Relaxed point defects in Li3NbS4 (I41/amd)

Each is one defect in a periodic cell, named by the atoms that it adds and removes. Nearby atoms may have rearranged, and its site needn't be the most stable one. Unless it was free, the lattice is the bulk crystal's, which may come from another functional.

One S vacancy (Li24Nb8S31, charge +2), loosely relaxed in r2SCAN+rVV10:
63
Lattice="0 0 -10.2722 -7.251 7.251 -5.1361 7.251 7.251 -5.1361" pbc="T T T"
Li 3.531 9.119 -16.692
S -1.78 10.771 -16.674
S 1.761 10.8 -16.694
Li 0.009 12.584 -16.727
Nb 0.003 9.261 -16.491
Li -1.9 7.289 -14.183
Li 1.913 7.264 -14.205
S 0.013 8.989 -14.199
S -3.788 9.064 -14.203
Li 1.77 10.893 -14.172
S 3.747 5.47 -14.062
S 3.744 9.021 -14.126
Li -1.75 10.88 -14.118
S 0.003 12.762 -14.034
Nb -5.203 7.222 -13.911
Nb 5.229 7.258 -13.876
Nb 0.077 12.413 -11.748
Li -3.628 5.483 -11.556
S -5.512 7.264 -11.635
S 5.575 7.316 -11.612
Li -3.665 9.084 -11.573
Li 3.652 9.063 -11.551
S 1.818 10.948 -11.585
S -1.757 10.994 -11.552
S -1.583 3.55 -11.496
Li -0.124 5.603 -11.466
Li 3.791 5.62 -11.529
S 1.77 7.247 -11.531
S -1.816 7.334 -11.509
Li -0.009 9.134 -11.505
S 0.026 1.682 -9.169
Nb 2.012 7.246 -9.231
Nb -2.029 7.28 -9.205
S -0.011 12.878 -9.151
S 3.509 5.442 -9.062
Li 5.35 7.234 -9.072
Li -1.744 3.658 -8.966
S -3.513 5.49 -9.008
Li -5.341 7.24 -8.953
S 3.52 9.014 -8.979
Li -1.713 10.855 -8.978
Li 1.728 10.856 -8.973
Li 1.737 3.679 -8.855
S 0 5.601 -8.922
S 0.005 8.92 -8.892
S -3.533 9.053 -8.916
Li 3.491 5.376 -6.454
S -1.654 7.227 -6.513
S 1.683 7.23 -6.522
Li 0.019 1.94 -6.415
S -1.754 3.734 -6.423
S 1.747 3.702 -6.449
Li -3.57 5.484 -6.447
S 5.314 7.141 -6.39
Li -3.443 8.877 -6.405
S -5.608 7.312 -6.318
Nb -0.007 5.252 -6.156
Li 1.874 3.619 -4.052
S -3.72 5.462 -3.877
S 0.043 5.45 -3.861
Li -1.762 3.58 -3.821
S 0.109 1.785 -3.666
Nb -0.384 1.568 -1.409

One S vacancy (Li24Nb8S31, charge -2), loosely relaxed in r2SCAN+rVV10:
63
Lattice="0 0 -10.2722 -7.251 7.251 -5.1361 7.251 7.251 -5.1361" pbc="T T T"
Li 3.674 9.176 -16.679
S -1.787 10.744 -16.68
S 1.749 10.811 -16.72
Li -0.113 12.683 -16.703
Nb 0.019 9.271 -16.526
Li 2.001 7.21 -14.201
Li -1.913 7.303 -14.197
Nb 5.378 7.399 -14.2
S -3.755 9.045 -14.179
S 0.029 8.953 -14.227
S 3.702 9.063 -14.163
S -3.702 5.458 -14.125
S 0.005 5.483 -14.143
S 0.005 12.794 -14.107
S 3.702 5.469 -14.008
Li -1.693 10.897 -14.045
Li 1.734 10.874 -14.024
Nb -5.22 7.191 -13.868
Nb -0.036 12.819 -11.759
S 5.536 7.329 -11.701
Li -3.513 5.334 -11.552
Li 3.803 5.738 -11.622
S -5.444 7.26 -11.6
Li 3.635 9.048 -11.604
Li -3.521 9.211 -11.607
S -1.738 10.952 -11.597
S 1.701 10.984 -11.578
S -1.621 3.516 -11.514
Li -0.173 5.495 -11.467
S 1.702 7.241 -11.513
S -1.8 7.308 -11.49
Li 0.003 9.253 -11.513
Nb 2.026 7.198 -9.212
Nb -2.041 7.27 -9.185
Li 5.46 7.309 -9.207
S 0.084 1.733 -9.083
S 3.49 5.397 -9.113
Li 1.73 10.825 -9.138
Li -1.827 10.958 -9.11
S 0.032 12.869 -9.116
Li -1.8 3.629 -9.048
S -3.545 5.498 -9.004
S 3.52 8.986 -8.98
S -0.014 5.569 -8.917
Li -5.417 7.293 -8.945
S -0.011 8.905 -8.877
S -3.529 9.046 -8.914
Li 1.765 3.608 -8.812
S -1.683 7.222 -6.515
S 1.674 7.207 -6.546
S -1.777 3.748 -6.434
S 1.712 3.67 -6.424
Li -3.749 5.315 -6.436
S 5.202 7.05 -6.426
Li -3.453 8.862 -6.368
S -5.464 7.301 -6.329
Li -0.09 1.857 -6.218
Li 3.608 5.206 -6.212
Nb -0.022 5.261 -6.169
Li 1.889 3.7 -4.003
Li -1.69 3.511 -3.729
S 0.123 1.832 -3.628
Nb -0.282 1.419 -1.265

One Li vacancy (Li23Nb8S32, charge -1), relaxed in r2SCAN+rVV10:
63
Lattice="0 0 -10.2722 -7.251 7.251 -5.1361 7.251 7.251 -5.1361" pbc="T T T"
Li 0.015 12.596 -16.758
S -1.786 10.793 -16.669
S 1.765 10.765 -16.67
Nb -0.035 9.269 -16.497
Li -1.924 7.216 -14.202
Li 1.912 7.239 -14.189
S -0.011 8.988 -14.195
S -3.722 9.024 -14.107
S 3.73 9.023 -14.108
Li -1.799 10.887 -14.126
Li 1.754 10.877 -14.126
S -0.011 12.768 -14.056
Nb 5.24 7.245 -13.91
Nb -5.213 7.295 -13.929
Nb -0.035 12.486 -11.753
Li -3.62 5.462 -11.584
Li 3.58 5.458 -11.575
S -5.507 7.246 -11.623
S 5.503 7.235 -11.614
S -1.79 10.96 -11.585
S 1.768 10.989 -11.579
S -1.759 3.519 -11.529
S 1.785 3.52 -11.53
S -1.748 7.266 -11.502
S 1.743 7.259 -11.494
Li -3.663 9.035 -11.537
Li 3.631 9.04 -11.535
Li 0.013 9.159 -11.493
Li 0.012 5.335 -11.441
Nb 2.038 7.21 -9.189
Nb -2.011 7.255 -9.205
S -0.014 1.62 -9.098
S -0.008 12.796 -9.098
Li -1.672 3.625 -8.989
S -3.522 5.482 -9.009
S 3.527 5.482 -9.005
S -3.516 9.043 -8.965
S 3.504 9.04 -8.971
Li -1.727 10.878 -8.989
Li 1.741 10.877 -8.988
S -0.014 5.634 -8.879
Li -5.339 7.265 -8.927
Li 5.326 7.287 -8.915
S -0.008 8.956 -8.883
Li 0.01 1.915 -6.538
S -1.759 3.731 -6.45
S 1.786 3.731 -6.455
S 1.677 7.249 -6.522
S -1.683 7.262 -6.513
Li -3.608 5.497 -6.426
Li 3.623 5.528 -6.428
Li -3.624 8.978 -6.412
Li 3.642 9.004 -6.419
S 5.567 7.242 -6.333
S -5.572 7.254 -6.323
Nb 0.055 5.203 -6.218
Li -1.792 3.628 -3.856
Li 1.766 3.625 -3.855
S -3.747 5.462 -3.876
S 0.003 5.505 -3.911
S 3.733 5.459 -3.878
S 0.003 1.747 -3.797
Nb 0.053 2.049 -1.492

One Nb vacancy (Li24Nb7S32, charge -5), relaxed in r2SCAN+rVV10:
63
Lattice="0 0 -10.2722 -7.251 7.251 -5.1361 7.251 7.251 -5.1361" pbc="T T T"
Li 0.002 12.596 -16.752
Li -3.898 9.175 -16.686
Li 3.899 9.175 -16.687
S -1.766 10.769 -16.647
S 1.768 10.771 -16.644
Nb 0.002 9.281 -16.487
Li -1.926 7.181 -14.198
Li 1.929 7.181 -14.198
S 0.002 8.968 -14.176
S -3.712 9.007 -14.098
S 3.717 9.005 -14.1
Li -1.77 10.857 -14.054
Li 1.774 10.853 -14.05
S 0.002 12.746 -14.084
Nb -5.263 7.262 -13.925
Nb 5.267 7.259 -13.923
Nb 0.001 12.716 -11.784
S -1.903 3.716 -11.562
S 1.906 3.718 -11.559
Li -3.508 5.415 -11.641
Li 3.51 5.418 -11.639
S -5.431 7.134 -11.613
S 5.434 7.131 -11.611
S -1.732 10.939 -11.58
S 1.733 10.939 -11.576
Li 0.001 5.055 -11.541
Li -3.608 9.056 -11.508
Li 3.603 9.058 -11.511
Li 0 9.195 -11.469
S -1.734 7.307 -11.443
S 1.735 7.309 -11.443
Li -1.691 3.589 -9.246
Li 1.695 3.595 -9.244
Nb -2.064 7.278 -9.152
Nb 2.067 7.281 -9.151
Li -1.757 10.882 -9.063
Li 1.761 10.882 -9.06
S 0 1.572 -8.973
S -3.558 5.538 -8.977
S 3.559 5.539 -8.976
S -3.521 9.084 -8.953
S 3.528 9.084 -8.956
S 0.001 12.758 -9.049
S 0.002 5.654 -8.888
Li -5.525 7.46 -8.874
Li 5.533 7.462 -8.874
S 0.002 8.984 -8.841
S -1.78 3.757 -6.552
S 1.783 3.759 -6.554
S -1.685 7.263 -6.514
S 1.689 7.264 -6.515
Li 0.003 1.789 -6.423
Li -3.758 5.424 -6.398
Li 3.759 5.423 -6.399
Nb -0.001 5.194 -6.27
S -5.527 7.16 -6.3
S 5.529 7.158 -6.299
S 0.005 1.745 -4.076
S 0.001 5.533 -3.97
S -3.753 5.459 -3.907
S 3.753 5.458 -3.907
Li -1.527 3.43 -3.579
Li 1.536 3.431 -3.58

One Nb vacancy (Li24Nb7S32, charge -4, atomic moments summing to 0.6 μB), relaxed in r2SCAN+rVV10:
63
Lattice="0 0 -10.2722 -7.251 7.251 -5.1361 7.251 7.251 -5.1361" pbc="T T T"
Li 0.002 12.591 -16.753
Li -4.01 9.147 -16.68
Li 4.015 9.146 -16.679
S -1.8 10.765 -16.649
S 1.802 10.766 -16.645
Nb 0.002 9.289 -16.52
Li -1.941 7.217 -14.226
Li 1.943 7.216 -14.226
S 0.002 8.966 -14.206
S -3.745 9.006 -14.118
S 3.747 9.004 -14.116
Li -1.766 10.829 -14.059
Li 1.769 10.827 -14.055
S 0.001 12.733 -14.087
Nb -5.278 7.237 -13.905
Nb 5.28 7.236 -13.904
Nb 0.002 12.679 -11.79
S -1.644 3.669 -11.562
S 1.643 3.669 -11.568
Li -3.411 5.43 -11.632
Li 3.414 5.433 -11.631
S -5.416 7.115 -11.601
S 5.421 7.112 -11.6
S -1.739 10.93 -11.577
S 1.74 10.931 -11.571
Li 0 5.393 -11.53
Li -3.616 9.083 -11.519
Li 3.618 9.082 -11.518
Li 0 9.205 -11.488
S -1.739 7.344 -11.447
S 1.741 7.345 -11.447
Li -1.654 3.579 -9.182
Li 1.652 3.579 -9.186
Nb -2.072 7.271 -9.144
Nb 2.074 7.271 -9.143
Li -1.767 10.878 -9.057
Li 1.77 10.878 -9.051
S -3.535 5.495 -9.01
S 3.535 5.491 -9.011
S 0.002 12.747 -9.043
S 0 1.559 -8.941
S 0.001 5.659 -8.886
Li -5.551 7.436 -8.862
Li 5.559 7.439 -8.858
S 0.001 8.982 -8.851
S -3.543 9.062 -8.931
S 3.548 9.06 -8.932
S -1.779 3.758 -6.533
S 1.782 3.761 -6.536
S -1.689 7.271 -6.53
S 1.693 7.271 -6.531
Li 0.004 1.791 -6.41
Li -3.75 5.409 -6.377
Li 3.752 5.407 -6.377
Nb -0.001 5.216 -6.27
S -5.527 7.129 -6.287
S 5.528 7.127 -6.284
S 0.005 1.752 -4.066
S 0.001 5.565 -3.98
S -3.721 5.441 -3.87
S 3.722 5.441 -3.868
Li -1.54 3.479 -3.691
Li 1.551 3.482 -3.701

One interstitial S atom (Li24Nb8S33, charge -2), loosely relaxed in r2SCAN+rVV10:
65
Lattice="0 0 -10.2722 -7.251 7.251 -5.1361 7.251 7.251 -5.1361" pbc="T T T"
Li 0.036 12.661 -16.783
S -1.684 10.794 -16.66
S 1.842 10.797 -16.674
Nb 0.117 9.27 -16.499
S -4.903 9.552 -15.457
Li -1.864 7.054 -14.291
Li 1.922 7.211 -14.209
S 0.074 8.949 -14.219
Nb -5.107 7.502 -14.067
S 3.691 8.955 -14.097
Li -1.821 10.799 -14.116
Li 1.76 10.855 -14.094
S -0.066 12.685 -14.076
Nb 5.189 7.131 -13.907
S -3.19 8.801 -13.523
S 1.456 4.118 -12.101
Nb -0.133 12.427 -11.771
Nb 0.273 2.118 -11.656
S -5.546 7.256 -11.692
Li 3.55 5.425 -11.593
Li -3.662 5.544 -11.647
S 5.443 7.189 -11.606
Li 3.618 9.033 -11.563
S 1.72 10.95 -11.583
S -1.766 3.446 -11.489
S 1.713 7.35 -11.48
Li -0.033 9.176 -11.475
S -1.854 10.903 -11.471
S -1.737 7.257 -11.39
Li -0.316 5.358 -11.336
Li -3.836 8.954 -11.292
Nb 2.028 7.334 -9.209
S -0.141 1.562 -9.064
Nb -2.082 7.222 -9.127
S -0.044 12.79 -9.093
Li -1.814 3.554 -9.033
S -3.586 5.453 -8.998
S 3.529 5.537 -9.042
Li -5.443 7.235 -9.007
S 3.533 9.08 -8.971
Li 1.741 10.96 -9.037
Li 1.711 3.971 -8.864
S -0.024 5.601 -8.882
Li 5.399 7.275 -8.897
S -0.002 8.946 -8.856
S -3.573 9.027 -8.891
Li -1.728 10.91 -8.941
Li -3.192 8.993 -6.583
S -1.795 3.659 -6.456
S 1.778 3.697 -6.504
Li 3.659 5.5 -6.457
S -1.673 7.211 -6.527
S 1.698 7.24 -6.547
Li 0.016 1.81 -6.435
Li -3.671 5.453 -6.401
Li 3.714 8.985 -6.374
Nb -0.047 5.169 -6.258
S -5.712 7.091 -6.336
S 5.531 7.188 -6.33
Li 1.704 3.47 -4.083
S -0.022 5.527 -4.008
S 3.672 5.395 -3.908
S -3.767 5.509 -3.924
S 0.013 1.701 -3.736
Li -1.735 3.575 -3.747

One interstitial Li atom (Li25Nb8S32, charge +1), loosely relaxed in r2SCAN+rVV10:
65
Lattice="0 0 -10.2722 -7.251 7.251 -5.1361 7.251 7.251 -5.1361" pbc="T T T"
Li 0 12.416 -16.97
S -1.775 10.752 -16.696
S 1.776 10.753 -16.695
Nb 0.001 9.231 -16.464
Li 0.001 14.493 -15.413
Li -1.877 7.248 -14.204
Li 1.878 7.248 -14.204
S 0.001 9.003 -14.175
Li -1.742 10.938 -14.162
Li 1.745 10.936 -14.16
S 0 5.49 -14.148
S -3.689 9.043 -14.109
S 3.693 9.041 -14.112
Nb -5.157 7.261 -14.024
Nb 5.159 7.262 -14.023
S 0 12.764 -13.984
Nb 0.002 2.093 -11.699
S -5.498 7.237 -11.687
S 5.498 7.237 -11.685
Li -3.663 5.473 -11.553
Li 3.666 5.474 -11.551
S -1.789 10.945 -11.575
S 1.789 10.947 -11.573
Nb 0.001 12.403 -11.639
S -1.788 3.542 -11.527
S 1.789 3.545 -11.528
Li 0.001 5.375 -11.466
S -1.761 7.255 -11.522
S 1.763 7.257 -11.523
Li -3.686 9.018 -11.516
Li 3.685 9.02 -11.518
Li 0.001 9.122 -11.5
Nb -1.994 7.252 -9.234
Nb 1.996 7.254 -9.236
S 0.001 1.665 -9.125
S -0.001 12.795 -9.127
Li -1.74 3.651 -8.978
Li 1.741 3.651 -8.979
S -3.507 5.48 -9
S 3.507 5.479 -8.997
S -3.501 9.027 -8.963
S 3.504 9.026 -8.965
Li -1.736 10.849 -8.987
Li 1.737 10.85 -8.986
S 0.001 5.601 -8.904
S 0.001 8.918 -8.903
Li -5.175 7.239 -8.705
Li 5.176 7.236 -8.705
Li 0 2.072 -6.719
S -1.665 7.24 -6.514
S 1.666 7.24 -6.514
S -1.768 3.746 -6.445
S 1.769 3.746 -6.448
Li -3.599 5.503 -6.445
Li 3.599 5.504 -6.444
Li -3.603 8.995 -6.419
Li 3.606 8.994 -6.421
S -5.564 7.259 -6.289
S 5.565 7.258 -6.29
Nb -0.001 5.252 -6.164
Li -1.798 3.59 -3.875
Li 1.799 3.589 -3.876
S -3.708 5.454 -3.89
S 3.708 5.456 -3.888
S 0.001 1.766 -3.746

One interstitial Nb atom (Li24Nb9S32, charge +5), loosely relaxed in r2SCAN+rVV10:
65
Lattice="0 0 -10.2722 -7.251 7.251 -5.1361 7.251 7.251 -5.1361" pbc="T T T"
Li 3.612 9.106 -16.692
S 1.695 10.76 -16.707
S -1.718 10.779 -16.611
Li 0.012 12.71 -16.635
Nb 0.263 8.966 -16.413
Nb -3.663 10.835 -15.391
S -3.723 5.532 -14.172
Li -1.794 7.198 -14.184
Li 1.954 7.179 -14.167
Li 1.872 10.906 -14.168
S 3.768 5.528 -14.112
S 0.12 8.902 -14.138
S -3.746 8.995 -14.079
S 3.707 9.059 -14.102
S 0.131 12.799 -14.06
Li -1.178 10.859 -13.951
Nb -5.536 6.937 -13.927
Nb 5.218 7.36 -13.9
Nb 0.124 12.474 -11.769
Li 3.596 6.031 -11.748
S -5.494 7.295 -11.668
S 1.753 3.512 -11.567
Li -3.643 5.488 -11.602
S 5.539 7.355 -11.611
S -1.717 11.017 -11.605
S 1.817 10.96 -11.567
S -1.72 3.536 -11.508
Li -0.063 5.473 -11.496
S -1.812 7.293 -11.548
S 1.66 7.37 -11.545
Li 3.663 9.119 -11.504
Li -3.594 9.154 -11.462
Li -0.067 9.208 -11.518
Nb -2.035 7.207 -9.271
Nb 1.722 7.522 -9.271
S 0.003 1.621 -9.137
Li -5.315 7.305 -9.06
S -0.07 12.697 -9.057
Li -1.812 3.656 -8.979
S -3.536 5.484 -9.013
S 3.515 5.535 -9.039
Li 5.464 7.242 -9.029
S 3.52 8.94 -8.954
S -3.499 9.033 -8.999
Li -1.898 10.892 -9.05
Li 1.864 10.863 -8.969
S 0.003 5.651 -8.89
S -0.059 9.029 -8.87
Li 1.204 3.617 -8.676
Li -3.642 8.466 -6.731
S 1.775 7.188 -6.528
S -1.613 7.259 -6.522
Li 0.036 1.93 -6.352
S -1.782 3.723 -6.424
S 1.756 3.749 -6.403
Li 3.636 5.331 -6.375
Li -3.597 5.452 -6.435
S 5.455 7.185 -6.346
S -5.619 7.263 -6.275
Nb -0.062 5.214 -6.134
Li 1.887 3.664 -3.934
S 0.017 5.44 -3.855
Li -1.782 3.6 -3.817
S 0.039 1.758 -3.739
Nb -0.318 1.724 -1.479

One interstitial Nb atom (Li24Nb9S32, charge +4, atomic moments summing to 0.8 μB), loosely relaxed in r2SCAN+rVV10:
65
Lattice="0 0 -10.2722 -7.251 7.251 -5.1361 7.251 7.251 -5.1361" pbc="T T T"
Li 3.621 9.119 -16.689
S 1.737 10.791 -16.709
S -1.733 10.781 -16.622
Li 0.009 12.685 -16.634
Nb 0.304 8.962 -16.532
Nb -3.659 10.842 -15.405
S -3.715 5.544 -14.173
Li -1.756 7.251 -14.191
S 0.11 8.912 -14.204
Li 1.821 10.848 -14.181
S 3.757 5.542 -14.136
Li 1.903 7.234 -14.074
S -3.736 8.994 -14.079
S 3.718 9.068 -14.099
S 0.114 12.79 -14.06
Nb -5.519 6.95 -13.925
Nb 5.212 7.357 -13.902
Li -1.178 10.82 -13.942
Li 3.539 6.032 -11.763
Nb 0.126 12.468 -11.761
S -5.5 7.286 -11.664
S 1.765 3.538 -11.576
Li -3.648 5.476 -11.596
S 5.528 7.335 -11.61
Li -0.02 9.156 -11.607
S -1.705 11.006 -11.587
S 1.827 10.968 -11.566
S -1.697 3.547 -11.505
Li -0.003 5.515 -11.487
S -1.814 7.279 -11.54
S 1.668 7.372 -11.475
Li -3.585 9.144 -11.466
Li 3.604 9.067 -11.483
Nb -2.042 7.197 -9.258
S 0.007 1.627 -9.133
Li -5.324 7.291 -9.056
Nb 1.717 7.567 -9.144
S -0.063 12.715 -9.064
Li -1.807 3.673 -8.973
S -3.552 5.476 -9.016
S 3.519 5.526 -9.04
Li 5.447 7.244 -9.029
S -3.521 9.022 -9
Li -1.915 10.889 -9.043
Li 1.862 10.869 -8.962
S -0.013 5.646 -8.882
S 3.55 8.985 -8.938
S -0.101 9.066 -8.87
Li 1.217 3.635 -8.688
Li -3.624 8.478 -6.722
S 1.813 7.149 -6.523
S -1.619 7.239 -6.53
Li 0.022 1.918 -6.355
S -1.791 3.703 -6.421
S 1.748 3.721 -6.405
Li 3.632 5.308 -6.392
Li -3.581 5.455 -6.442
S 5.464 7.191 -6.348
S -5.612 7.267 -6.28
Nb -0.073 5.204 -6.141
Li 1.883 3.67 -3.934
S 0.008 5.437 -3.865
Li -1.789 3.595 -3.819
S 0.038 1.754 -3.742
Nb -0.299 1.739 -1.481

S in place of one Li atom (Li23Nb8S33, charge +1), loosely relaxed in r2SCAN+rVV10:
64
Lattice="0 0 -10.2722 -7.251 7.251 -5.1361 7.251 7.251 -5.1361" pbc="T T T"
S -1.808 10.735 -16.666
S 1.768 10.833 -16.666
Li -0.129 12.578 -16.695
Li -3.692 9.036 -16.638
Nb 0.053 9.31 -16.539
Li 1.904 7.223 -14.205
S 0.005 8.964 -14.225
Li -1.746 10.86 -14.155
S -3.698 5.659 -14.14
Li -1.611 7.102 -14.121
S 3.692 9.032 -14.149
Li 1.758 10.849 -14.089
S -0.014 12.775 -14.121
Nb 5.183 7.29 -13.933
S -3.937 9.001 -13.938
Nb -5.601 6.975 -13.836
Nb -0.041 12.529 -11.851
S -1.755 3.508 -11.568
Li -3.592 5.455 -11.576
Li 3.546 5.516 -11.613
S -5.574 7.186 -11.56
S 5.443 7.267 -11.641
Li 3.573 9.064 -11.577
S -1.793 10.988 -11.634
S 1.747 11.025 -11.585
S 1.771 3.511 -11.511
Li 0.055 5.321 -11.482
S -1.729 7.23 -11.517
S 1.714 7.312 -11.5
Li 0.013 9.2 -11.528
Li -3.521 8.993 -11.432
Nb -1.984 7.213 -9.215
Nb 2.107 7.353 -9.202
S -0.051 1.561 -9.102
Li -1.703 3.623 -9.06
S 3.691 5.746 -9.075
S -0.11 12.676 -9.082
S -3.502 5.462 -9.015
Li 5.355 7.501 -8.959
S -3.512 8.968 -8.955
S 3.521 9.226 -9.013
Li -1.826 10.799 -8.992
Li 1.77 10.912 -9.038
S 0.054 5.616 -8.916
Li -5.331 7.226 -8.897
S -0.041 8.954 -8.857
S 2.173 3.408 -8.537
S 1.673 7.288 -6.577
Li -0.027 1.857 -6.488
S -1.787 3.717 -6.509
S 1.795 3.69 -6.518
S -1.753 7.248 -6.467
Li 3.627 9.003 -6.464
Nb -0.232 5.402 -6.366
Li -3.692 5.499 -6.425
Li 3.645 5.539 -6.43
S -5.607 7.242 -6.304
S 5.585 7.247 -6.329
S 0.167 5.367 -4.074
Li -1.737 3.634 -3.873
S 3.73 5.456 -3.9
S 0.061 1.789 -3.835
Li 1.951 3.537 -3.68
Nb 0.032 2.014 -1.521

S in place of one Li atom (Li23Nb8S33, charge +3), loosely relaxed in r2SCAN+rVV10:
64
Lattice="0 0 -10.2722 -7.251 7.251 -5.1361 7.251 7.251 -5.1361" pbc="T T T"
Li -3.697 9.091 -16.655
S -1.736 10.712 -16.673
S 1.819 10.779 -16.699
Li -0.039 12.563 -16.686
Nb 0.107 9.273 -16.455
S -3.692 5.78 -14.172
Li 1.916 7.198 -14.214
S 0.062 8.974 -14.173
Li -1.613 7.127 -14.1
S 3.69 9.019 -14.114
Li -1.629 10.851 -14.137
Li 1.833 10.867 -14.081
S 0.041 12.75 -14.099
S -3.846 9.26 -13.953
Nb -5.613 7.101 -13.87
Nb 5.167 7.284 -13.897
Nb 0.019 12.523 -11.821
S -1.814 3.494 -11.609
Li 3.65 5.346 -11.628
Li -3.621 5.491 -11.64
S 5.431 7.201 -11.599
S -5.554 7.266 -11.597
Li 0.014 9.219 -11.566
S -1.743 11.009 -11.58
S 1.735 3.535 -11.545
Li -0.044 5.289 -11.537
S 1.695 7.204 -11.512
S -1.76 7.256 -11.529
Li 3.59 8.99 -11.539
S 1.796 11.018 -11.533
Li -3.52 9.04 -11.439
Nb -2.081 7.193 -9.254
Nb 1.714 7.437 -9.244
S -0.067 1.647 -9.084
Li -1.787 3.603 -9.082
S 3.415 5.319 -8.97
S -3.559 5.466 -9.038
S 3.562 8.807 -8.977
S -3.508 9.012 -8.961
Li -1.848 10.873 -8.982
Li 1.958 10.923 -9.008
S -0.031 12.717 -9.036
S -0.057 5.59 -8.926
Li -5.35 7.28 -8.921
Li 5.584 7.319 -8.937
S -0.042 9.005 -8.92
S 2.185 3.672 -8.617
S 1.79 3.769 -6.582
S 1.63 7.234 -6.574
Li -0.054 1.842 -6.498
S -1.809 3.714 -6.493
S -1.754 7.302 -6.513
Li -3.706 5.549 -6.417
Li 3.726 5.558 -6.367
Li 3.64 8.943 -6.436
Nb -0.294 5.423 -6.324
S 5.612 7.238 -6.308
S -5.608 7.297 -6.3
S 0.135 5.372 -4.058
S 0.054 1.816 -3.867
Li -1.738 3.626 -3.887
S 3.73 5.459 -3.889
Li 1.942 3.55 -3.683
Nb -0.006 2.037 -1.558

S in place of one Li atom (Li23Nb8S33, charge -1), relaxed in r2SCAN+rVV10:
64
Lattice="0 0 -10.2722 -7.251 7.251 -5.1361 7.251 7.251 -5.1361" pbc="T T T"
S 1.79 10.802 -16.747
Li 0.003 12.6 -16.687
Nb -0.007 9.311 -16.577
S -1.773 10.784 -16.592
S 0.201 8.845 -14.34
Li 1.988 7.205 -14.183
Li -1.892 7.308 -14.247
S -3.788 8.991 -14.216
Li 1.726 10.898 -14.156
S 3.75 5.501 -14.083
S 3.743 9.026 -14.148
S 0.095 12.912 -14.123
Nb -5.227 7.204 -13.94
Nb 5.278 7.282 -13.898
S -1.335 10.418 -12.708
Nb -0.12 12.414 -11.868
S -1.764 3.512 -11.563
S 1.788 3.519 -11.571
Li -3.626 5.459 -11.574
S -5.495 7.254 -11.638
S 5.516 7.279 -11.609
Li -3.661 8.991 -11.629
Li 3.585 9.054 -11.591
S 1.765 11.007 -11.566
Li 0.001 5.328 -11.505
Li 3.672 5.44 -11.537
S -1.749 7.234 -11.522
S 1.781 7.188 -11.522
Li 0.185 9.028 -11.478
S -2.185 11.322 -11.059
Nb -2.023 7.249 -9.231
Nb 2.075 7.206 -9.208
S -0.001 1.681 -9.093
S -0.007 12.841 -9.137
Li -1.726 3.617 -9.029
Li 1.761 3.617 -9.028
S -3.515 5.463 -9.022
S 3.551 5.461 -8.997
S -3.534 9.007 -8.968
S 3.527 9.023 -9.01
Li 1.732 10.9 -9.038
S 0.005 5.583 -8.933
Li 5.374 7.239 -8.933
Li -5.317 7.257 -8.91
S -0.005 8.944 -8.933
Li -1.677 10.806 -8.752
S -1.672 7.241 -6.563
S 1.667 7.238 -6.603
Li -0.001 1.911 -6.536
S -1.788 3.733 -6.472
S 1.755 3.723 -6.476
Li -3.659 5.507 -6.452
Li 3.451 5.694 -6.477
S 5.595 7.275 -6.368
Li -3.636 8.969 -6.436
Li 3.627 9.02 -6.444
S -5.621 7.233 -6.342
Nb -0.01 5.217 -6.228
Li -1.809 3.635 -3.867
Li 1.821 3.64 -3.878
S -3.704 5.458 -3.888
S 0.003 5.493 -3.942
S 0.008 1.791 -3.849
Nb 0.023 2.016 -1.562

S in place of one Li atom (Li23Nb8S33, charge -3), loosely relaxed in r2SCAN+rVV10:
64
Lattice="0 0 -10.2722 -7.251 7.251 -5.1361 7.251 7.251 -5.1361" pbc="T T T"
Li 0.083 12.648 -16.762
S -1.723 10.841 -16.706
S 1.823 10.804 -16.673
Nb 0.033 9.288 -16.493
Li -1.93 7.169 -14.159
Li 1.845 7.277 -14.173
S -3.459 9.024 -14.152
S 0.024 9.04 -14.192
Li -1.795 10.923 -14.175
S -3.781 5.576 -14.144
S -0.009 5.55 -14.094
S 3.692 8.978 -14.135
Li 1.747 10.964 -14.139
Nb 5.056 7.075 -13.967
Nb -5.269 7.587 -14.023
S -0.034 12.783 -14.041
S 5.495 7.22 -11.683
Nb -0.068 12.435 -11.713
S 1.868 3.602 -11.634
Li -3.665 5.513 -11.646
S -5.466 7.229 -11.642
S -1.796 10.897 -11.604
S 1.767 10.975 -11.585
S -1.671 3.518 -11.492
Li 3.623 5.462 -11.533
S -1.732 7.264 -11.496
S 1.769 7.28 -11.509
Li -3.677 9.005 -11.526
Li 0.028 9.14 -11.51
Li 3.697 9.079 -11.531
Li 0.01 5.353 -11.444
S -0.226 1.299 -9.502
Nb 2.013 7.217 -9.198
Nb -1.953 7.269 -9.192
S -0.077 12.747 -9.14
Li -1.777 3.753 -8.952
S -3.52 5.514 -8.968
S 3.531 5.489 -9.025
Li -5.341 7.268 -9.042
Li 5.313 7.294 -8.958
S -3.502 9.035 -8.96
S 3.526 9.056 -8.99
Li -1.713 10.833 -8.995
Li 1.856 10.975 -8.984
S 0.012 5.669 -8.881
S 0.024 8.986 -8.893
S 0.773 2.576 -8.271
Li 3.664 5.505 -6.483
S -1.659 7.305 -6.489
S 1.714 7.316 -6.516
Li 3.71 9.099 -6.461
S -1.693 3.765 -6.415
S -5.528 7.257 -6.368
Li -3.585 9.035 -6.414
S 1.846 3.896 -6.283
Li -3.568 5.47 -6.338
S 5.492 7.166 -6.347
Li 0.008 1.751 -6.209
Nb 0.034 5.371 -6.136
Li 1.694 3.598 -3.87
S 3.596 5.315 -3.866
S -0.025 1.742 -3.837
Li -1.916 3.751 -3.819
Nb 0.204 2.063 -1.554
